Relaxed structures: Pm-3m LaZn(100) on Pm-3m FeNi3(100)

4 cells of LaZn(100) on 5 of FeNi3(100), with [001] along [012]; the film is strained by +4.9% and +4.9% in the plane and −7.0% along its normal. The learned potential PET-MAD placed the film on the substrate, for up to three pairs of terminations. DFT then relaxed up to 6 Å on each side of the interface, with the rest of the substrate held and the rest of the film rigid, and the same atoms of each slab alone.

The interface (20 Fe, 16 La, 60 Ni and 16 Zn atoms), relaxed in r2SCAN+rVV10:
112
Lattice="3.5046 7.0092 0 -7.0092 3.5046 0 0 0 38.4" pbc="T T F"
Fe 0 0 6.619
Ni -1.752 1.752 6.619
Fe -3.505 3.505 6.619
Fe 0 3.505 6.619
Ni -5.257 5.257 6.619
Ni -1.752 5.257 6.619
Ni 1.752 5.257 6.619
Fe -3.505 7.009 6.619
Fe 0 7.009 6.619
Ni -1.752 8.761 6.619
Ni -3.505 1.752 8.371
Ni 0 1.752 8.371
Ni -5.257 3.505 8.371
Ni -1.752 3.505 8.371
Ni 1.752 3.505 8.371
Ni -3.505 5.257 8.371
Ni 0 5.257 8.371
Ni -1.752 7.009 8.371
Ni 1.752 7.009 8.371
Ni -3.505 8.761 8.371
Fe 0 0 10.123
Ni -1.752 1.752 10.123
Fe -3.505 3.505 10.123
Fe 0 3.505 10.123
Ni -5.257 5.257 10.123
Ni -1.752 5.257 10.123
Ni 1.752 5.257 10.123
Fe -3.505 7.009 10.123
Fe 0 7.009 10.123
Ni -1.752 8.761 10.123
Ni -3.505 1.752 11.875
Ni 0 1.752 11.875
Ni -5.257 3.505 11.875
Ni -1.752 3.505 11.875
Ni 1.752 3.505 11.875
Ni -3.505 5.257 11.875
Ni 0 5.257 11.875
Ni -1.752 7.009 11.875
Ni 1.752 7.009 11.875
Ni -3.505 8.761 11.875
Fe 0 0 13.628
Ni -1.752 1.752 13.628
Fe -3.505 3.505 13.628
Fe 0 3.505 13.628
Ni -5.257 5.257 13.628
Ni -1.752 5.257 13.628
Ni 1.752 5.257 13.628
Fe -3.505 7.009 13.628
Fe 0 7.009 13.628
Ni -1.752 8.761 13.628
Ni -3.505 1.755 15.38
Ni 0 1.752 15.38
Ni -5.255 3.507 15.381
Ni -1.752 3.505 15.37
Ni 1.751 3.502 15.381
Ni -3.504 5.258 15.38
Ni 0.001 5.254 15.38
Ni -1.75 7.008 15.379
Ni 1.75 7.01 15.379
Ni -3.504 8.762 15.37
Ni -1.756 1.774 17.119
Ni -1.748 5.236 17.119
Ni -5.257 5.257 17.136
Ni 1.762 5.254 17.122
Fe -3.498 7.029 17.144
Ni -1.761 8.765 17.122
Fe -3.51 10.495 17.145
Fe -3.5 3.511 17.162
Fe -0.003 3.499 17.162
Fe 0 7.01 17.162
Ni -0.001 1.689 18.828
Ni -3.494 1.762 18.849
Ni -0.009 5.248 18.85
Ni -3.503 5.322 18.828
Ni -1.749 6.949 18.818
Ni 1.75 7.07 18.818
Ni -5.274 3.502 18.857
Ni -1.751 3.505 18.907
Ni -5.238 7.012 18.857
Ni -3.504 8.762 18.899
Zn 0.085 3.239 20.545
Zn -3.585 3.776 20.545
Zn 1.686 5.515 20.531
Zn -1.683 8.505 20.53
La -2.298 1.445 21.52
La -1.201 5.569 21.525
La -6.45 3.8 21.578
La -4.059 6.721 21.586
Zn 0.082 3.02 23.22
Zn -3.581 3.988 23.218
Zn 1.634 5.753 23.202
Zn -1.622 8.278 23.198
La -2.625 1.754 25.196
La -6.129 3.506 25.196
La -0.872 5.258 25.196
La -4.377 7.01 25.196
Zn 0.004 2.63 26.933
Zn -3.501 4.382 26.933
Zn 1.756 6.134 26.933
Zn -1.748 7.887 26.933
La -2.632 1.748 28.65
La -6.137 3.501 28.65
La -0.88 5.253 28.65
La -4.385 7.005 28.65
Zn 0.012 2.625 30.367
Zn -3.493 4.377 30.367
Zn 1.764 6.129 30.367
Zn -1.74 7.882 30.367
La -2.614 1.744 31.865
La -6.119 3.497 31.865
La -0.862 5.249 31.865
La -4.366 7.001 31.865

The strained slab of Pm-3m LaZn(100) alone (16 La and 16 Zn atoms), relaxed in r2SCAN+rVV10:
32
Lattice="3.5046 7.0092 0 -7.0092 3.5046 0 0 0 25.6" pbc="T T F"
Zn -1.131 7.895 6.747
Zn -0.601 2.599 6.772
Zn -3.129 3.884 6.755
Zn 1.427 6.641 6.763
La -4.381 7.015 8.13
La -6.109 3.499 8.171
La -0.872 5.266 8.482
La -2.627 1.749 8.75
Zn 0.239 2.583 10.113
Zn -3.67 4.549 10.1
Zn 1.94 5.974 10.11
Zn -1.987 7.926 10.096
La -2.617 1.753 11.947
La -6.122 3.505 11.947
La -0.865 5.257 11.947
La -4.37 7.01 11.947
Zn 0.011 2.629 13.684
Zn -3.493 4.381 13.684
Zn 1.763 6.134 13.684
Zn -1.741 7.886 13.684
La -2.625 1.748 15.401
La -6.13 3.5 15.401
La -0.873 5.252 15.401
La -4.377 7.005 15.401
Zn 0.019 2.624 17.118
Zn -3.485 4.376 17.118
Zn 1.772 6.129 17.118
Zn -1.733 7.881 17.118
La -2.607 1.744 18.616
La -6.111 3.496 18.616
La -0.855 5.248 18.616
La -4.359 7.001 18.616

The interface (20 Fe, 16 La, 60 Ni and 16 Zn atoms), relaxed in r2SCAN+rVV10:
112
Lattice="3.5046 7.0092 0 -7.0092 3.5046 0 0 0 38.4" pbc="T T F"
Ni -3.505 1.752 6.555
Ni 0 1.752 6.555
Ni -5.257 3.505 6.555
Ni -1.752 3.505 6.555
Ni 1.752 3.505 6.555
Ni -3.505 5.257 6.555
Ni 0 5.257 6.555
Ni -1.752 7.009 6.555
Ni 1.752 7.009 6.555
Ni -3.505 8.761 6.555
Fe 0 0 8.307
Ni -1.752 1.752 8.307
Fe -3.505 3.505 8.307
Fe 0 3.505 8.307
Ni -5.257 5.257 8.307
Ni -1.752 5.257 8.307
Ni 1.752 5.257 8.307
Fe -3.505 7.009 8.307
Fe 0 7.009 8.307
Ni -1.752 8.761 8.307
Ni -3.505 1.752 10.06
Ni 0 1.752 10.06
Ni -5.257 3.505 10.06
Ni -1.752 3.505 10.06
Ni 1.752 3.505 10.06
Ni -3.505 5.257 10.06
Ni 0 5.257 10.06
Ni -1.752 7.009 10.06
Ni 1.752 7.009 10.06
Ni -3.505 8.761 10.06
Fe 0 0 11.812
Ni -1.752 1.752 11.812
Fe -3.505 3.505 11.812
Fe 0 3.505 11.812
Ni -5.257 5.257 11.812
Ni -1.752 5.257 11.812
Ni 1.752 5.257 11.812
Fe -3.505 7.009 11.812
Fe 0 7.009 11.812
Ni -1.752 8.761 11.812
Ni -3.505 1.752 13.564
Ni 0 1.752 13.564
Ni -5.257 3.505 13.564
Ni -1.752 3.505 13.564
Ni 1.752 3.505 13.564
Ni -3.505 5.257 13.564
Ni 0 5.257 13.564
Ni -1.752 7.009 13.564
Ni 1.752 7.009 13.564
Ni -3.505 8.761 13.564
Fe -0.001 0.005 15.321
Ni -1.751 1.755 15.319
Fe -3.503 3.506 15.317
Fe -0.002 3.503 15.317
Ni -5.257 5.257 15.31
Ni -1.754 5.255 15.319
Ni 1.752 5.257 15.315
Fe -3.503 7.005 15.321
Fe 0 7.009 15.306
Ni -1.752 8.762 15.315
Ni 0.011 1.762 17.079
Ni -5.258 3.517 17.063
Ni -1.752 3.505 17.084
Ni -3.516 5.248 17.079
Ni -0.002 5.27 17.06
Ni -5.256 6.997 17.063
Ni -1.748 7.01 17.065
Ni 1.747 7.008 17.065
Ni 0.002 8.748 17.06
Ni -3.505 8.762 17.063
Ni -1.753 1.734 18.811
Fe -3.498 3.416 18.802
Fe -6.984 3.491 18.791
Fe -0.007 3.595 18.802
Ni 1.75 5.215 18.786
Ni -1.753 5.276 18.812
Fe -3.531 7.024 18.793
Ni -1.75 8.803 18.785
Ni -5.258 5.258 18.879
Fe -0.001 7.01 18.867
Zn -0.096 1.99 20.594
Zn -3.408 5.022 20.594
Zn 1.868 6.714 20.609
Zn -1.869 7.306 20.609
La -5.736 3.209 21.645
La -2.912 2.005 21.7
La -0.592 5.01 21.704
La -4.777 7.306 21.652
Zn -0.091 2.22 23.292
Zn -3.418 4.787 23.294
Zn 1.908 6.524 23.292
Zn -1.906 7.503 23.297
La -2.631 1.751 25.304
La -6.136 3.503 25.304
La -0.879 5.255 25.304
La -4.383 7.008 25.304
Zn -0.003 2.627 27.041
Zn -3.507 4.379 27.041
Zn 1.75 6.132 27.041
Zn -1.755 7.884 27.041
La -2.639 1.746 28.758
La -6.143 3.498 28.758
La -0.886 5.25 28.758
La -4.391 7.003 28.758
Zn 0.005 2.622 30.474
Zn -3.499 4.374 30.474
Zn 1.758 6.127 30.474
Zn -1.747 7.879 30.474
La -2.621 1.742 31.973
La -6.125 3.494 31.973
La -0.868 5.246 31.973
La -4.373 6.999 31.973

The interface (20 Fe, 16 La, 60 Ni and 16 Zn atoms), relaxed in r2SCAN+rVV10:
112
Lattice="3.5046 7.0092 0 -7.0092 3.5046 0 0 0 40.32" pbc="T T F"
Fe 0 0 6.94
Ni -1.752 1.752 6.94
Fe -3.505 3.505 6.94
Fe 0 3.505 6.94
Ni -5.257 5.257 6.94
Ni -1.752 5.257 6.94
Ni 1.752 5.257 6.94
Fe -3.505 7.009 6.94
Fe 0 7.009 6.94
Ni -1.752 8.761 6.94
Ni -3.505 1.752 8.692
Ni 0 1.752 8.692
Ni -5.257 3.505 8.692
Ni -1.752 3.505 8.692
Ni 1.752 3.505 8.692
Ni -3.505 5.257 8.692
Ni 0 5.257 8.692
Ni -1.752 7.009 8.692
Ni 1.752 7.009 8.692
Ni -3.505 8.761 8.692
Fe 0 0 10.445
Ni -1.752 1.752 10.445
Fe -3.505 3.505 10.445
Fe 0 3.505 10.445
Ni -5.257 5.257 10.445
Ni -1.752 5.257 10.445
Ni 1.752 5.257 10.445
Fe -3.505 7.009 10.445
Fe 0 7.009 10.445
Ni -1.752 8.761 10.445
Ni -3.505 1.752 12.197
Ni 0 1.752 12.197
Ni -5.257 3.505 12.197
Ni -1.752 3.505 12.197
Ni 1.752 3.505 12.197
Ni -3.505 5.257 12.197
Ni 0 5.257 12.197
Ni -1.752 7.009 12.197
Ni 1.752 7.009 12.197
Ni -3.505 8.761 12.197
Fe 0 0 13.949
Ni -1.752 1.752 13.949
Fe -3.505 3.505 13.949
Fe 0 3.505 13.949
Ni -5.257 5.257 13.949
Ni -1.752 5.257 13.949
Ni 1.752 5.257 13.949
Fe -3.505 7.009 13.949
Fe 0 7.009 13.949
Ni -1.752 8.761 13.949
Ni -3.505 1.753 15.692
Ni 0 1.753 15.706
Ni -5.256 3.504 15.705
Ni -1.752 3.504 15.698
Ni 1.752 3.505 15.692
Ni -3.505 5.257 15.698
Ni 0.001 5.257 15.699
Ni -1.752 7.01 15.699
Ni 1.751 7.009 15.706
Ni -3.505 8.76 15.705
Ni -1.753 5.256 17.421
Fe 3.504 7.007 17.444
Ni -1.769 1.773 17.459
Fe -3.526 3.482 17.48
Fe 0.022 3.484 17.48
Ni 1.733 5.238 17.46
Ni -5.237 5.274 17.459
Fe -3.527 7.032 17.479
Fe 0.023 7.031 17.478
Ni -1.734 8.743 17.46
Ni -1.778 3.538 19.149
Ni -0.033 5.232 19.148
Ni -3.472 5.284 19.145
Ni -1.725 6.976 19.143
Ni 0.025 1.719 19.155
Ni -5.291 3.48 19.159
Ni 1.784 7.033 19.157
Ni -3.528 8.794 19.161
Ni -3.504 1.752 19.273
Ni -5.255 7.007 19.273
La -0.938 2.577 21.359
La -4.396 4.433 21.361
La 0.939 6.03 21.362
La -2.528 7.888 21.359
Zn -1.738 5.226 23.317
Zn -5.238 6.977 23.254
Zn 0.02 8.748 23.252
Zn -3.477 10.494 23.319
La -0.842 2.604 24.981
La -4.355 4.344 24.993
La 0.89 6.122 24.98
La -2.626 7.862 24.977
Zn -1.733 5.231 26.818
Zn -5.237 6.983 26.818
Zn 0.019 8.736 26.818
Zn -3.485 10.488 26.818
La -0.857 2.603 28.555
La -4.361 4.355 28.555
La 0.896 6.107 28.555
La -2.609 7.86 28.555
Zn -1.728 5.231 30.262
Zn -5.232 6.984 30.262
Zn 0.025 8.736 30.262
Zn -3.48 10.488 30.262
La -0.858 2.595 32.054
La -4.363 4.347 32.054
La 0.894 6.1 32.054
La -2.61 7.852 32.054
Zn -1.733 5.224 33.521
Zn -5.238 6.976 33.521
Zn 0.019 8.728 33.521
Zn -3.485 10.481 33.521

The strained slab of Pm-3m LaZn(100) alone (16 La and 16 Zn atoms), relaxed in r2SCAN+rVV10:
32
Lattice="3.5046 7.0092 0 -7.0092 3.5046 0 0 0 25.6" pbc="T T F"
La -0.855 2.604 6.924
La -4.36 4.357 6.924
La 0.897 6.109 6.924
La -2.607 7.861 6.924
Zn -1.732 5.233 8.263
Zn -5.236 6.985 8.263
Zn 0.02 8.738 8.263
Zn -3.484 10.49 8.263
La -0.856 2.606 10.051
La -4.36 4.358 10.051
La 0.897 6.11 10.051
La -2.608 7.863 10.051
Zn -1.733 5.235 11.916
Zn -5.237 6.987 11.916
Zn 0.02 8.74 11.916
Zn -3.485 10.492 11.916
La -0.856 2.607 13.653
La -4.361 4.359 13.653
La 0.896 6.111 13.653
La -2.609 7.864 13.653
Zn -1.728 5.236 15.36
Zn -5.232 6.988 15.36
Zn 0.025 8.74 15.36
Zn -3.48 10.492 15.36
La -0.858 2.599 17.153
La -4.363 4.351 17.153
La 0.894 6.104 17.153
La -2.61 7.856 17.153
Zn -1.733 5.228 18.619
Zn -5.237 6.98 18.619
Zn 0.019 8.732 18.619
Zn -3.485 10.485 18.619
